Relaxed surfaces of Ge7Se12F4 (I-4)

Miller indices refer to the conventional cell with roughly a = 5.5 Å, c = 37.7 Å. A slab's termination, or an adsorbate's site, needn't be the most stable one. Unless it was free, the lattice is the bulk crystal's, which may come from another functional.

A (001) slab (4 F, 7 Ge and 12 Se atoms), relaxed in r2SCAN+rVV10:
23
Lattice="5.4524 0 0 0 5.4524 0 0 0 32.0739" pbc="T T F"
F 1.796 1.751 6.862
F 3.657 3.702 6.862
Ge 2.726 2.726 7.923
Se 4.037 1.457 9.382
Se 1.416 3.995 9.382
Ge 2.726 2.726 10.898
Se 1.265 1.371 12.184
Se 4.188 4.082 12.184
Ge 2.726 0 13.454
Se 4.079 1.443 14.755
Se 1.373 4.009 14.755
Ge 0 0 16.037
Se 1.443 1.373 17.319
Se 4.009 4.079 17.319
Ge 0 2.726 18.62
Se 4.082 1.265 19.89
Se 1.371 4.188 19.89
Ge 2.726 2.726 21.176
Se 1.457 1.416 22.692
Se 3.995 4.037 22.692
Ge 2.726 2.726 24.151
F 3.702 1.796 25.211
F 1.751 3.657 25.211

A (001) slab (8 F, 14 Ge and 24 Se atoms), relaxed in r2SCAN+rVV10 with the first 24 atoms held:
46
Lattice="5.4524 0 0 0 5.4524 0 0 0 50.6848" pbc="T T F"
Ge 0 0 16.037
Se 1.449 1.374 17.289
Se 4.004 4.079 17.289
Ge 0 2.726 18.561
Se 4.083 1.261 19.803
Se 1.369 4.191 19.803
Ge 2.726 2.726 21.062
Se 1.464 1.428 22.581
Se 3.989 4.024 22.581
Ge 2.726 2.726 24.038
F 3.679 1.789 25.124
F 1.773 3.663 25.124
F 0.937 0.953 25.561
F 4.515 4.499 25.561
Ge 0 0 26.646
Se 4.155 1.262 28.104
Se 1.298 4.19 28.104
Ge 0 0 29.623
Se 1.465 1.357 30.881
Se 3.987 4.095 30.881
Ge 0 2.726 32.124
Se 4.1 1.277 33.396
Se 1.352 4.175 33.396
Ge 2.726 2.726 34.648
F 1.796 1.748 6.864
F 3.657 3.704 6.864
Ge 2.726 2.726 7.923
Se 4.037 1.457 9.38
Se 1.415 3.995 9.38
Ge 2.726 2.726 10.897
Se 1.265 1.37 12.181
Se 4.188 4.082 12.181
Ge 2.726 0 13.449
Se 4.085 1.443 14.745
Se 1.368 4.01 14.745
Se 1.283 1.358 35.94
Se 4.169 4.094 35.94
Ge 2.726 0 37.235
Se 4.097 1.461 38.504
Se 1.356 3.991 38.504
Ge 0 0 39.788
Se 1.269 1.311 41.305
Se 4.183 4.142 41.305
Ge 0 0 42.762
F 4.475 0.931 43.82
F 0.978 4.522 43.82
